Relaxed surfaces of PrPt5 (P6/mmm)

Miller indices refer to the conventional cell with roughly a = 5.3 Å, c = 4.4 Å. A slab's termination, or an adsorbate's site, needn't be the most stable one. Unless it was free, the lattice is the bulk crystal's, which may come from another functional.

A (0001) slab with PrPt beyond the crystal's formula (Pr6Pt26), relaxed in r2SCAN+rVV10:
32
Lattice="5.3728 0 0 0 9.306 0 0 0 28.7431" pbc="T T F"
Pr 0 0 8.613
Pt 2.686 0 9.936
Pt 1.329 2.297 9.987
Pt 4.043 2.297 9.987
Pt 0 4.653 10.035
Pt 1.329 7.009 9.987
Pt 4.043 7.009 9.987
Pr 2.686 4.653 12.15
Pt 2.686 1.543 12.178
Pt 0 3.099 12.193
Pt 0 6.207 12.193
Pt 2.686 7.763 12.178
Pr 0 0 12.373
Pt 2.686 0 14.372
Pt 1.34 2.316 14.372
Pt 4.032 2.316 14.372
Pt 0 4.653 14.372
Pt 1.34 6.99 14.372
Pt 4.032 6.99 14.372
Pr 0 0 16.37
Pt 2.686 1.543 16.566
Pt 0 3.099 16.55
Pr 2.686 4.653 16.594
Pt 0 6.207 16.55
Pt 2.686 7.763 16.566
Pt 0 4.653 18.708
Pt 2.686 0 18.807
Pt 1.329 2.297 18.757
Pt 4.043 2.297 18.757
Pt 1.329 7.009 18.757
Pt 4.043 7.009 18.757
Pr 0 0 20.13

A (0001) slab with Pt3 beyond the crystal's formula (Pr3Pt18), relaxed in r2SCAN+rVV10:
21
Lattice="5.3728 0 0 -2.6864 4.653 0 0 0 28.7431" pbc="T T F"
Pt 2.686 0 7.847
Pt -1.343 2.326 7.847
Pt 1.343 2.326 7.847
Pr 0 0 9.743
Pt 2.686 1.551 10.025
Pt 0 3.102 10.025
Pt 2.686 0 12.182
Pt -1.343 2.326 12.182
Pt 1.343 2.326 12.182
Pr 0 0 14.372
Pt 2.686 1.551 14.372
Pt 0 3.102 14.372
Pt 2.686 0 16.561
Pt -1.343 2.326 16.561
Pt 1.343 2.326 16.561
Pt 2.686 1.551 18.718
Pt 0 3.102 18.718
Pr 0 0 19
Pt 2.686 0 20.897
Pt -1.343 2.326 20.897
Pt 1.343 2.326 20.897

A (0001) slab with Pr2Pt3 beyond the crystal's formula (Pr4Pt13), relaxed in r2SCAN+rVV10:
17
Lattice="5.3728 0 0 -2.6864 4.653 0 0 0 28.7431" pbc="T T F"
Pr 0 0 8.603
Pt 2.686 0 9.953
Pt -1.343 2.326 9.953
Pt 1.343 2.326 9.953
Pt 2.686 1.551 12.165
Pt 0 3.102 12.165
Pr 0 0 12.426
Pt 2.686 0 14.372
Pt -1.343 2.326 14.372
Pt 1.343 2.326 14.372
Pr 0 0 16.317
Pt 2.686 1.551 16.578
Pt 0 3.102 16.578
Pt 2.686 0 18.79
Pt -1.343 2.326 18.79
Pt 1.343 2.326 18.79
Pr 0 0 20.14
